Relaxed structures from a DFT study of C on Zr's site in HfZrO4 (P21)

They can include metastable forms and reference structures, such as a clean host or a free molecule. Learned potentials proposed many of the starting structures, and made any amorphous part.

A periodic cell (CHf16O64Zr15, charge -3, net moment 1 μB), relaxed in HSE06:
96
Lattice="-0.0046 0 10.5321 10.0993 0 5.2652 -0.0023 10.1551 5.266" pbc="T T T"
Zr 3.735 0.045 2.717
O 5.208 1.336 3.824
O 0.195 6.435 3.845
O 0.122 1.275 3.997
O 0.024 3.994 4.215
O 2.867 0.739 4.527
O 7.867 0.769 4.525
O 2.917 5.713 4.543
Hf 3.874 2.545 5.073
Hf 6.208 0.038 5.411
Hf 1.124 0.1 5.394
Hf 1.169 5.141 5.447
O 2.046 8.029 5.778
O 2.181 3.262 5.918
O 7.167 3.242 5.956
O 9.826 1.227 6.425
O 4.825 1.3 6.44
O 4.858 6.346 6.482
O 4.845 3.818 6.726
O 2.159 0.739 7.213
O 7.19 0.719 7.186
O 2.158 5.739 7.245
O 7.214 5.805 7.215
O 1.873 9.926 7.335
Zr 6.22 2.54 7.748
Zr 6.193 7.635 7.743
Zr 1.224 7.74 7.674
Zr 1.184 2.597 7.761
Zr 3.838 0.011 8.071
Zr 9.016 0.131 8.053
Zr 3.835 5.076 8.137
Zr 8.966 5.056 8.077
O 7.898 3.273 8.595
O 2.98 8.136 8.6
O 7.901 8.371 8.591
O 2.875 3.228 8.686
O 0.173 1.339 9.139
O 5.161 1.275 9.096
O 0.189 6.411 9.137
O 5.234 6.36 9.141
O 0.251 3.85 9.332
O 0.184 8.925 9.3
O 5.204 8.947 9.292
O 5.247 3.803 9.381
O 7.842 0.799 9.777
O 7.884 5.862 9.832
O 2.877 5.75 9.908
O 2.829 0.693 9.969
Hf 8.973 2.577 10.346
Hf 8.898 7.633 10.344
Hf 3.856 7.628 10.369
Hf 3.89 2.48 10.474
Hf 6.248 5.083 10.714
Hf 1.113 5.115 10.792
O 7.167 8.349 11.193
O 2.172 8.401 11.206
O 7.281 3.319 11.268
O 2.211 3.308 11.432
O 5.002 1.218 11.707
O 9.899 1.341 11.807
O 4.88 6.374 11.751
O 9.889 6.37 11.755
O 4.842 8.929 11.947
O 9.768 8.861 11.877
O 4.933 3.834 11.989
O 9.957 3.856 12.017
O 7.263 0.737 12.435
C 2.684 2.527 12.517
O 7.242 5.846 12.48
O 2.182 5.896 12.465
Zr 6.281 2.548 13.018
Zr 1.159 7.701 12.973
Zr 6.257 7.679 12.992
Zr 8.92 0.071 13.346
Zr 8.954 5.135 13.348
Zr 3.902 5.163 13.301
O 2.91 3.271 13.63
O 2.892 8.341 13.845
O 7.937 3.313 13.905
O 7.91 8.394 13.887
O 5.252 6.393 14.387
O 5.195 3.86 14.617
O 5.225 8.905 14.571
O 0.158 8.95 14.554
O 7.91 5.848 15.115
Hf 3.869 7.586 15.619
Hf 8.928 7.663 15.6
Hf 8.966 2.597 15.693
Hf 6.258 10.13 15.93
Hf 6.235 5.08 16.007
Hf 1.07 10.138 16.014
O 7.21 8.344 16.51
O 9.93 6.462 17.024
O 9.716 3.98 17.052
O 4.78 8.871 17.175
O 9.887 8.97 17.171

A periodic cell (CHf16O64Zr15, charge -4), relaxed in HSE06:
96
Lattice="-0.0046 0 10.5321 10.0993 0 5.2652 -0.0023 10.1551 5.266" pbc="T T T"
O 0.235 6.453 3.813
O 5.226 1.263 3.861
O 0.097 1.302 3.987
O 7.849 0.731 4.535
O 2.857 0.752 4.546
Hf 3.851 2.515 5.059
Hf 1.108 0.149 5.407
Hf 1.183 5.139 5.427
O 2.094 8.056 5.825
O 7.121 3.202 5.925
O 2.173 3.26 5.909
O 9.772 1.205 6.443
O 4.796 1.264 6.449
O 4.848 6.309 6.462
O 4.822 3.794 6.683
O 7.164 0.702 7.209
O 2.128 0.774 7.222
O 2.158 5.731 7.224
O 7.21 5.773 7.197
O 2.055 10.096 7.311
Zr 6.223 2.535 7.712
Zr 1.213 7.723 7.686
Zr 1.169 2.615 7.791
Zr 6.228 7.571 7.766
Zr 3.815 0.001 8.07
Zr 8.985 0.118 8.078
Zr 3.846 5.069 8.097
Zr 8.98 5.06 8.072
Zr 3.842 10.023 8.137
O 2.917 3.19 8.648
O 7.879 3.268 8.603
O 7.918 8.364 8.593
O 2.949 8.084 8.679
O 0.096 6.512 8.998
O 5.188 1.265 9.114
O 5.213 6.317 9.121
O 0.16 1.358 9.152
O 5.279 3.795 9.318
O 0.196 8.963 9.312
O 0.294 3.881 9.376
O 5.199 8.853 9.381
O 10.094 4.01 9.495
O 7.824 0.772 9.82
O 7.891 5.897 9.798
O 2.854 0.681 9.871
O 2.885 5.609 9.892
Hf 8.957 2.57 10.346
Hf 3.952 2.475 10.366
Hf 8.943 7.659 10.354
Hf 3.709 7.447 10.516
Hf 6.298 5.058 10.684
Hf 6.196 10.134 10.714
Hf 1.129 0.063 10.799
Hf 1.307 4.877 11.124
O 7.233 8.352 11.228
O 2.167 8.569 11.205
O 7.277 3.28 11.274
O 2.164 2.726 11.381
O 4.994 6.293 11.717
O 9.912 6.37 11.692
O 4.833 1.195 11.765
O 9.854 1.354 11.832
O 4.95 3.743 11.921
O 9.842 8.879 11.919
O 9.961 3.86 12.023
O 4.857 8.85 12.01
O 2.457 6.329 12.272
O 7.196 0.71 12.46
C 2.236 3.627 12.509
O 7.297 5.814 12.465
Zr 6.259 2.523 13.032
Zr 6.277 7.626 13.018
Zr 1.152 7.775 12.959
Zr 3.849 5.042 13.202
Zr 8.901 0.076 13.373
Zr 8.992 5.129 13.363
O 2.873 3.187 13.627
O 7.936 3.281 13.901
O 2.861 8.4 13.888
O 7.912 8.394 13.906
O 5.283 6.38 14.391
O 5.189 3.816 14.571
O 5.213 8.897 14.611
O 0.164 8.999 14.593
O 2.886 5.715 14.988
O 7.914 5.83 15.124
Hf 3.871 7.559 15.585
Hf 8.966 7.626 15.597
Hf 8.955 2.595 15.68
Hf 6.218 5.066 15.963
Hf 6.226 10.102 15.978
O 7.225 8.321 16.509
O 9.582 3.952 17.038
O 10.027 6.412 17.031
O 4.838 8.809 17.234
O 9.858 8.975 17.175

A periodic cell (CHf16O64Zr15, charge +1, net moment 1 μB), relaxed in HSE06:
96
Lattice="-0.0046 0 10.5321 10.0993 0 5.2652 -0.0023 10.1551 5.266" pbc="T T T"
O 2.252 1.157 2.007
O 2.745 3.073 3.061
O 5.22 1.256 3.854
O 0.17 6.375 3.852
O 0.053 1.24 3.966
O 0.025 3.909 4.193
O 7.876 0.73 4.532
O 2.832 5.802 4.524
O 2.853 0.688 4.56
Hf 3.85 2.458 5.155
Hf 1.133 5.084 5.424
O 7.151 3.217 5.927
O 2.176 3.273 5.925
O 2.277 8.545 6.078
O 9.823 1.172 6.421
O 4.831 1.256 6.481
O 4.859 6.333 6.46
O 4.819 3.796 6.683
O 2.189 0.733 7.206
O 7.175 0.71 7.199
O 7.204 5.738 7.175
O 2.181 5.849 7.168
Zr 1.162 2.558 7.742
Zr 6.235 2.565 7.701
Zr 6.287 7.538 7.745
Zr 1.173 7.622 7.745
Zr 8.905 0.016 7.962
Zr 8.965 4.993 8.051
Zr 3.839 5.089 8.07
Zr 3.952 10.078 8.117
O 7.895 3.238 8.607
O 2.868 8.352 8.637
O 7.923 8.362 8.605
O 2.863 3.268 8.675
O 0.164 1.294 9.116
O 5.254 1.262 9.129
O 0.163 6.352 9.143
O 5.181 6.35 9.121
O 0.224 3.804 9.311
O 5.268 3.818 9.285
O 0.207 8.905 9.311
O 5.218 8.881 9.355
O 7.994 0.71 9.815
O 2.846 0.756 9.839
O 2.818 5.785 9.843
O 7.843 5.875 9.793
Hf 3.997 2.492 10.263
Hf 8.904 7.603 10.348
Hf 8.903 2.604 10.401
Hf 3.836 7.592 10.379
Hf 1.103 0.037 10.664
Hf 1.051 5.122 10.731
Hf 6.218 5.098 10.69
Hf 6.237 10.148 10.712
Hf 1.178 10.142 10.752
O 7.196 3.307 11.253
O 2.186 8.352 11.276
O 7.247 8.37 11.253
O 2.205 3.064 11.434
O 4.855 1.238 11.746
O 9.893 6.357 11.748
O 9.919 1.304 11.766
O 4.84 6.347 11.755
O 4.806 3.802 11.915
O 9.956 8.862 11.941
O 9.911 3.824 12.007
O 4.864 8.872 11.98
O 7.229 0.779 12.432
O 2.147 5.783 12.437
O 7.201 5.807 12.447
C 2.357 2.436 12.562
Zr 6.207 2.559 13.003
Zr 1.151 7.628 13.016
Zr 6.238 7.626 13.02
Zr 8.893 0.037 13.335
Zr 3.868 5.159 13.287
Zr 8.885 5.091 13.351
Zr 3.849 10.119 13.354
O 7.868 3.307 13.904
O 2.855 8.324 13.912
O 7.922 8.35 13.86
O 5.213 6.351 14.377
O 5.05 3.796 14.568
O 0.18 8.918 14.603
O 5.215 8.879 14.64
O 7.873 5.849 15.09
Hf 8.922 7.656 15.61
Hf 8.945 2.558 15.677
Hf 3.851 7.613 15.664
Hf 6.198 5.048 15.953
Hf 6.264 10.124 15.993
O 7.265 8.362 16.522
O 9.752 3.924 17.04
O 9.908 6.429 17.012
O 9.919 8.923 17.227
O 4.939 8.862 17.262

A periodic cell (CHf16O64Zr15, charge +1, net moment 1 μB), relaxed in HSE06:
96
Lattice="-0.0046 0 10.5321 10.0993 0 5.2652 -0.0023 10.1551 5.266" pbc="T T T"
O 2.38 3.414 3.024
O 5.259 1.264 3.887
O 0.222 6.41 3.858
O 0.113 1.262 3.954
O 2.855 0.775 4.447
O 7.872 0.661 4.471
O 2.86 5.832 4.517
Hf 3.891 2.445 5.193
Hf 1.137 0.071 5.352
Hf 1.189 5.099 5.494
O 2.231 3.292 5.942
O 2.179 8.387 5.922
O 7.287 3.304 5.992
O 9.879 1.289 6.392
O 4.889 6.308 6.45
O 4.865 1.248 6.494
O 4.897 3.767 6.72
O 2.219 0.77 7.107
O 7.254 0.757 7.125
O 7.234 5.757 7.185
O 2.222 5.878 7.194
O 2.053 10.139 7.202
Zr 6.276 7.545 7.736
Zr 1.192 7.722 7.704
Zr 1.229 2.503 7.768
Zr 6.274 2.527 7.758
Zr 9.016 0.119 8.042
Zr 3.876 5.104 8.06
Zr 3.947 10.048 8.123
Zr 8.954 5.073 8.209
O 7.958 3.253 8.56
O 2.956 8.208 8.627
O 7.938 8.323 8.574
O 2.822 3.339 8.706
O 0.109 1.292 9.041
O 5.174 1.267 9.125
O 5.234 6.327 9.124
O 0.216 6.373 9.118
O 5.273 3.788 9.326
O 0.216 8.897 9.262
O 5.241 8.868 9.337
O 0.038 3.833 9.617
O 7.8 0.759 9.746
O 9.982 4.012 9.701
O 2.762 0.834 9.796
O 2.893 5.778 9.844
O 7.873 5.883 9.798
Hf 3.948 2.517 10.321
Hf 8.9 2.479 10.375
Hf 3.856 7.589 10.398
Hf 8.946 7.642 10.358
Hf 1.058 0.048 10.624
Hf 1.143 5.213 10.628
Hf 6.244 5.082 10.707
Hf 6.228 10.115 10.722
O 7.221 8.327 11.218
O 2.197 8.409 11.212
O 2.173 3.224 11.344
O 7.213 3.292 11.251
O 4.766 1.23 11.767
O 9.898 1.278 11.762
O 4.902 6.348 11.759
O 9.917 6.378 11.759
O 4.797 3.808 11.942
O 9.851 8.906 11.864
O 4.88 8.886 11.971
O 10.041 3.833 12.212
O 7.185 0.761 12.413
O 0.465 3.912 12.427
O 2.256 5.931 12.362
C 1.668 3.457 12.53
O 7.243 5.8 12.454
Zr 6.173 2.545 12.986
Zr 1.179 7.649 12.957
Zr 6.301 7.64 13.006
Zr 3.903 5.206 13.305
Zr 3.836 10.122 13.334
Zr 8.905 5.08 13.379
O 7.799 3.298 13.899
O 2.861 8.357 13.885
O 7.95 8.379 13.866
O 5.253 6.365 14.383
O 0.171 8.929 14.522
O 5.002 3.796 14.589
O 5.222 8.886 14.598
O 7.878 5.874 15.088
Hf 8.812 2.388 15.584
Hf 3.911 7.591 15.629
Hf 8.913 7.648 15.597
Hf 6.24 5.046 15.978
Hf 6.212 10.131 15.967
O 7.259 8.383 16.51
O 9.88 6.319 17.004
O 9.916 8.894 17.137
O 4.885 8.824 17.214
Zr 8.88 10.135 18.507

A periodic cell (CHf16O64Zr15, charge +4), relaxed in DD-RSH-CAM:
96
Lattice="-0.0046 0 10.5321 10.0993 0 5.2652 -0.0023 10.1551 5.266" pbc="T T T"
O 2.219 2.892 3.252
C 1.066 2.702 3.624
O 0.46 1.577 3.762
O 5.259 1.275 3.949
O 0.161 6.264 3.86
O 0.334 3.705 4.07
O 2.909 0.662 4.541
O 7.899 0.738 4.521
Hf 3.869 2.419 5.278
Hf 1.22 5.18 5.516
O 7.179 3.244 5.986
O 2.213 3.374 6.069
O 2.299 8.594 6.096
O 9.906 1.235 6.379
O 4.918 6.29 6.45
O 4.905 1.25 6.551
O 4.824 3.764 6.784
O 2.255 9.766 6.923
O 7.255 5.767 7.139
O 2.245 5.963 7.139
O 7.264 0.75 7.197
O 2.27 0.866 7.174
Zr 1.008 2.564 7.639
Zr 6.298 7.548 7.736
Zr 6.256 2.554 7.757
Zr 1.174 7.723 7.812
Zr 8.986 0.076 7.94
Zr 8.944 5.051 7.939
Zr 3.891 5.175 8.091
Zr 4.021 10.015 8.202
O 7.981 3.277 8.628
O 7.924 8.334 8.621
O 2.941 8.263 8.703
O 2.661 3.357 8.894
O 0.112 1.291 9.025
O 5.244 6.346 9.122
O 0.173 6.447 9.137
O 5.278 1.244 9.172
O 0.09 3.864 9.181
O 5.205 3.799 9.341
O 0.225 9.058 9.313
O 5.278 8.874 9.358
O 8.012 0.75 9.8
O 2.842 0.776 9.85
O 7.883 5.797 9.791
O 2.835 5.873 9.784
O 2.287 3.39 10.289
Hf 4.077 2.396 10.421
Hf 8.76 2.546 10.425
Hf 3.876 7.584 10.417
Hf 8.9 7.562 10.369
Hf 1.023 0.075 10.528
Hf 1.062 5.176 10.626
Hf 6.233 5.089 10.682
Hf 6.287 10.15 10.747
Hf 1.273 10.109 10.802
O 7.1 3.254 11.257
O 7.259 8.355 11.253
O 2.244 8.379 11.355
O 9.966 1.309 11.657
O 4.85 1.167 11.84
O 4.854 6.302 11.764
O 9.957 6.399 11.784
O 9.812 3.857 11.866
O 9.924 8.884 11.909
O 4.709 3.72 12.031
O 4.904 8.872 12.012
O 7.265 0.832 12.419
O 2.156 5.749 12.388
O 7.222 5.836 12.403
Zr 1.17 7.576 13.043
Zr 6.303 7.644 13.01
Zr 6.164 2.54 13.091
Zr 8.865 5.149 13.343
Zr 3.858 5.173 13.284
Zr 3.859 10.116 13.385
O 7.969 8.421 13.856
O 7.738 3.425 13.955
O 2.853 8.365 13.979
O 5.227 6.351 14.365
O 4.907 3.796 14.642
O 0.168 8.842 14.587
O 5.282 8.874 14.629
O 2.817 5.892 15.031
O 7.862 5.931 15.066
Hf 4.011 7.582 15.61
Hf 8.937 7.716 15.611
Hf 8.931 2.585 15.653
Hf 6.237 5.011 15.93
Hf 6.305 10.124 15.993
O 7.328 8.433 16.57
O 9.832 3.936 16.997
O 9.911 6.46 17.01
O 4.949 8.806 17.239
O 9.988 8.932 17.247
Zr 8.84 10.113 18.578

A periodic cell (CHf16O64Zr15, charge +3, net moment 1 μB), relaxed in DD-RSH-CAM:
96
Lattice="-0.0046 0 10.5321 10.0993 0 5.2652 -0.0023 10.1551 5.266" pbc="T T T"
O 2.294 1.162 1.978
O 2.758 3.056 3.048
O 5.225 1.237 3.849
O 0.133 6.311 3.873
O 2.814 0.716 4.549
O 2.797 5.805 4.509
O 7.898 0.808 4.559
Hf 3.838 2.448 5.164
Hf 1.103 5.039 5.429
Hf 6.25 0.018 5.452
O 7.139 3.242 5.946
O 2.197 3.305 5.956
O 2.341 8.547 6.1
O 4.831 1.242 6.463
O 9.781 1.231 6.502
O 4.892 6.325 6.469
O 4.816 3.791 6.697
O 2.196 5.893 7.15
O 2.231 0.727 7.243
O 7.148 0.781 7.193
O 7.242 5.77 7.177
O 9.994 1.561 7.747
Zr 1.17 2.541 7.711
Zr 6.206 2.57 7.712
Zr 6.299 7.516 7.782
Zr 1.211 7.614 7.77
Zr 8.955 4.933 8.052
Zr 3.816 5.064 8.063
Zr 3.969 10.059 8.134
O 7.838 3.278 8.643
O 2.834 3.266 8.688
O 2.825 8.397 8.702
O 7.87 8.449 8.724
O 0.145 1.281 9.113
O 5.238 1.256 9.116
O 5.152 6.336 9.117
O 0.172 6.425 9.162
O 0.208 3.844 9.269
O 5.238 3.812 9.299
O 5.21 8.869 9.404
O 0.103 9.071 9.375
O 10.076 3.813 9.492
O 7.983 0.72 9.749
O 2.875 0.731 9.843
O 2.799 5.796 9.827
O 7.787 5.952 9.785
Hf 3.996 2.479 10.263
Hf 8.791 2.563 10.442
Hf 3.846 7.553 10.378
Hf 8.899 7.58 10.377
Hf 1.058 5.107 10.728
Hf 6.199 5.09 10.683
Hf 1.287 10.023 10.83
O 7.189 3.35 11.283
O 2.22 3.064 11.443
O 2.224 8.293 11.35
O 10.049 1.297 11.548
O 7.443 8.561 11.474
O 4.913 1.234 11.742
O 4.84 6.326 11.766
O 9.9 6.365 11.769
O 4.808 3.786 11.926
O 9.887 3.81 12.031
O 4.912 8.848 11.993
O 10.059 8.91 11.989
O 7.339 0.873 12.396
O 2.152 5.739 12.442
O 7.218 5.862 12.417
C 2.384 2.43 12.552
Zr 6.17 2.558 13.009
Zr 6.172 7.559 13.038
Zr 1.184 7.545 13.086
Zr 8.636 9.856 13.205
Zr 3.848 5.112 13.303
Zr 8.9 5.15 13.341
Zr 3.89 10.096 13.36
O 7.82 3.389 13.901
O 7.841 8.231 14.003
O 2.853 8.343 13.959
O 5.193 6.319 14.383
O 5.038 3.777 14.582
O 0.199 8.857 14.652
O 5.232 8.86 14.672
O 7.904 5.824 15.118
Hf 8.852 2.677 15.534
Hf 3.881 7.573 15.679
Hf 8.946 7.642 15.714
Hf 1.224 10.078 15.873
Hf 6.211 5.042 15.964
Hf 6.298 10.119 16.007
O 7.332 8.42 16.63
O 9.72 3.904 16.999
O 9.946 6.404 17.036
O 4.974 8.852 17.313
O 9.976 8.888 17.334
Zr 8.876 10.149 18.625

A periodic cell (CHf16O64Zr15, charge +2), relaxed in DD-RSH-CAM:
96
Lattice="-0.0046 0 10.5321 10.0993 0 5.2652 -0.0023 10.1551 5.266" pbc="T T T"
O 2.384 1.201 1.955
O 2.749 3.088 3.071
O 5.216 1.235 3.83
O 0.137 6.329 3.873
O 2.815 0.714 4.538
O 7.872 0.788 4.544
O 2.8 5.809 4.521
Hf 3.831 2.449 5.15
Hf 6.233 0.01 5.446
Hf 1.107 5.041 5.436
O 7.148 3.249 5.956
O 2.203 3.306 5.955
O 2.342 8.574 6.127
O 4.815 1.245 6.45
O 9.866 1.2 6.431
O 4.889 6.324 6.466
O 4.817 3.794 6.705
O 2.222 0.726 7.226
O 7.134 0.792 7.166
O 7.239 5.779 7.173
O 2.199 5.896 7.154
Zr 1.165 2.53 7.714
Zr 6.199 2.575 7.713
O 10.009 1.375 7.845
Zr 6.299 7.515 7.784
Zr 1.194 7.608 7.777
Zr 8.949 4.948 8.064
Zr 3.812 5.06 8.069
Zr 3.959 10.049 8.116
O 2.824 3.267 8.685
O 7.794 3.329 8.66
O 2.823 8.388 8.706
O 7.88 8.431 8.71
O 0.131 1.272 9.086
O 5.22 1.256 9.098
O 5.151 6.33 9.114
O 0.165 6.395 9.157
O 0.201 3.819 9.306
O 5.216 3.81 9.32
O 5.2 8.865 9.398
O 0.131 9.014 9.374
O 10.069 3.847 9.496
O 7.966 0.738 9.744
O 2.847 0.746 9.831
O 2.796 5.794 9.835
O 7.783 5.955 9.795
Hf 3.983 2.464 10.273
Hf 8.799 2.561 10.395
Hf 3.847 7.549 10.386
Hf 8.905 7.588 10.39
Hf 1.054 5.105 10.742
Hf 6.21 5.082 10.687
Hf 1.281 10.021 10.803
O 7.216 3.348 11.29
O 2.234 8.304 11.356
O 7.4 8.534 11.428
O 10.061 1.306 11.501
O 2.221 3.109 11.452
O 4.943 1.23 11.716
O 4.849 6.322 11.761
O 9.898 6.339 11.765
O 4.819 3.781 11.947
O 9.902 3.799 12.041
O 4.907 8.846 12.007
O 10.028 8.848 11.968
O 7.34 0.862 12.393
O 2.159 5.763 12.446
O 7.222 5.852 12.43
C 2.396 2.461 12.559
Zr 6.198 2.551 13.014
Zr 6.209 7.577 13.048
Zr 1.172 7.566 13.082
Zr 8.698 9.959 13.158
Zr 3.859 5.129 13.306
Zr 8.896 5.114 13.351
Zr 3.87 10.097 13.356
O 7.829 3.366 13.923
O 2.847 8.341 13.966
O 7.845 8.28 13.998
O 5.196 6.33 14.384
O 5.041 3.785 14.591
O 0.193 8.874 14.657
O 5.216 8.866 14.682
O 7.888 5.84 15.11
Hf 8.88 2.629 15.607
Hf 3.865 7.583 15.689
Hf 8.935 7.646 15.685
Hf 1.184 10.114 15.91
Hf 6.211 5.041 15.964
Hf 6.309 10.116 15.99
O 7.331 8.419 16.628
O 9.717 3.918 17.028
O 9.945 6.414 17.032
O 4.977 8.843 17.314
O 9.975 8.902 17.322
Zr 8.869 10.14 18.624

A periodic cell (CHf16O64Zr15, charge +1, net moment 1 μB), relaxed in DD-RSH-CAM:
96
Lattice="-0.0046 0 10.5321 10.0993 0 5.2652 -0.0023 10.1551 5.266" pbc="T T T"
O 2.07 0.062 1.935
O 0.202 6.401 3.836
O 0.088 1.236 3.947
O 5.25 1.257 3.87
O 2.846 0.791 4.439
O 7.854 0.672 4.451
Hf 3.893 2.428 5.205
Hf 1.145 0.058 5.35
Hf 1.194 5.081 5.495
O 2.202 8.402 5.949
O 2.252 3.304 5.954
O 7.301 3.309 6.008
O 9.878 1.262 6.376
O 4.904 6.299 6.433
O 4.886 1.235 6.482
O 4.916 3.758 6.741
O 2.245 0.792 7.091
O 7.275 0.775 7.11
O 7.251 5.775 7.17
O 2.247 5.897 7.174
Zr 6.285 7.531 7.741
Zr 1.195 7.702 7.698
Zr 1.242 2.483 7.773
Zr 6.277 2.51 7.765
Zr 9.008 0.096 8.035
Zr 3.877 5.091 8.056
Zr 3.958 10.041 8.133
Zr 8.947 5.063 8.211
O 7.935 3.272 8.578
O 2.93 8.25 8.642
O 7.917 8.343 8.59
O 2.807 3.358 8.716
O 0.099 1.282 9.03
O 5.152 1.262 9.109
O 5.221 6.32 9.103
O 0.2 6.356 9.102
O 5.258 3.782 9.345
O 0.209 8.881 9.269
O 5.22 8.866 9.364
O 0.009 3.831 9.642
O 7.77 0.78 9.723
O 9.963 4.006 9.712
O 2.74 0.852 9.783
O 2.874 5.803 9.815
O 7.858 5.894 9.778
Hf 3.94 2.503 10.318
Hf 8.889 2.458 10.369
Hf 3.844 7.578 10.395
Hf 8.944 7.628 10.362
Hf 1.064 0.028 10.618
Hf 1.14 5.209 10.614
Hf 6.248 5.07 10.705
Hf 6.24 10.1 10.724
O 7.241 8.34 11.24
O 2.215 8.428 11.23
O 7.234 3.307 11.268
O 2.187 3.26 11.358
O 9.916 1.276 11.75
O 4.911 6.336 11.744
O 9.935 6.368 11.739
O 4.786 1.224 11.752
O 9.872 8.889 11.88
O 4.818 3.796 11.959
O 4.899 8.873 12
O 10.072 3.829 12.24
O 2.27 5.953 12.343
O 7.211 0.784 12.393
O 0.475 3.926 12.424
O 7.262 5.815 12.439
C 1.672 3.49 12.525
Zr 6.184 2.532 12.985
Zr 1.18 7.641 12.959
Zr 6.303 7.62 13.013
Zr 3.901 5.199 13.298
Zr 3.835 10.108 13.329
Zr 8.901 5.061 13.377
O 2.368 3.454 13.553
O 7.78 3.316 13.912
O 2.834 8.382 13.898
O 7.928 8.402 13.881
O 5.237 6.356 14.361
O 0.152 8.92 14.536
O 4.987 3.792 14.605
O 5.195 8.88 14.625
O 2.838 5.842 15.031
O 7.86 5.888 15.071
Hf 8.803 2.371 15.587
Hf 3.886 7.578 15.64
Hf 8.909 7.639 15.596
Hf 6.245 5.03 15.973
Hf 6.213 10.116 15.968
O 7.28 8.4 16.526
O 9.897 6.324 16.984
O 9.929 8.889 17.15
O 4.905 8.815 17.247
Zr 8.877 10.124 18.504

A periodic cell (CHf16O64Zr15), relaxed in DD-RSH-CAM:
96
Lattice="-0.0046 0 10.5321 10.0993 0 5.2652 -0.0023 10.1551 5.266" pbc="T T T"
O 2.321 1.206 2.003
O 2.762 3.1 3.07
O 5.228 1.26 3.832
O 0.155 6.388 3.823
O 0.105 1.194 3.995
O 7.874 0.74 4.522
O 2.823 5.804 4.504
O 2.88 0.681 4.563
Hf 3.856 2.436 5.151
Hf 1.129 0.037 5.422
Hf 1.138 5.07 5.424
O 7.164 3.225 5.94
O 2.202 3.287 5.929
O 2.268 8.537 6.077
O 9.848 1.176 6.413
O 4.874 6.312 6.436
O 4.864 1.242 6.452
O 4.841 3.777 6.709
O 7.231 0.735 7.177
O 2.195 0.774 7.17
O 7.226 5.76 7.16
O 2.214 5.875 7.152
Zr 6.251 2.523 7.71
Zr 1.166 7.611 7.744
Zr 1.165 2.546 7.756
Zr 6.287 7.527 7.751
Zr 8.984 0.08 8.069
Zr 8.962 4.988 8.059
Zr 3.844 5.075 8.062
Zr 3.958 10.069 8.139
O 7.895 3.254 8.593
O 2.844 8.364 8.645
O 7.9 8.375 8.617
O 2.845 3.296 8.687
O 5.171 1.248 9.068
O 0.156 1.283 9.111
O 0.145 6.317 9.117
O 5.167 6.337 9.095
O 0.214 3.781 9.334
O 5.265 3.797 9.308
O 0.194 8.848 9.321
O 5.196 8.885 9.383
O 10.088 3.937 9.481
O 2.804 0.768 9.822
O 7.809 0.773 9.788
O 2.804 5.802 9.824
O 7.827 5.896 9.778
Hf 3.982 2.468 10.253
Hf 8.937 2.507 10.345
Hf 3.821 7.583 10.383
Hf 8.898 7.599 10.351
Hf 1.085 0.021 10.661
Hf 1.054 5.117 10.72
Hf 6.239 5.067 10.693
Hf 6.267 10.136 10.727
O 7.252 3.314 11.265
O 2.202 8.374 11.282
O 7.249 8.36 11.262
O 2.244 3.102 11.455
O 4.879 1.233 11.712
O 4.855 6.33 11.735
O 9.912 6.354 11.723
O 9.899 1.307 11.801
O 4.842 3.789 11.937
O 9.963 3.823 12.031
O 4.883 8.86 12.016
O 9.962 8.874 11.977
O 7.227 0.765 12.439
O 2.166 5.807 12.416
O 7.228 5.825 12.438
C 2.391 2.462 12.572
Zr 6.238 2.537 12.986
Zr 1.146 7.639 12.987
Zr 6.261 7.624 13.028
Zr 8.888 0.031 13.331
Zr 8.887 5.055 13.333
Zr 3.878 5.157 13.277
Zr 3.81 10.102 13.326
O 7.862 3.315 13.913
O 2.817 8.343 13.928
O 7.898 8.394 13.893
O 5.203 6.35 14.352
O 5.045 3.801 14.585
O 0.154 8.918 14.612
O 5.173 8.87 14.663
O 7.855 5.85 15.071
Hf 8.895 7.629 15.604
Hf 8.945 2.539 15.693
Hf 3.834 7.593 15.669
Hf 6.202 5.024 15.953
Hf 6.242 10.104 15.98
O 7.261 8.36 16.537
O 9.753 3.934 17.046
O 9.932 6.433 16.985
O 9.919 8.934 17.22
O 4.923 8.829 17.299
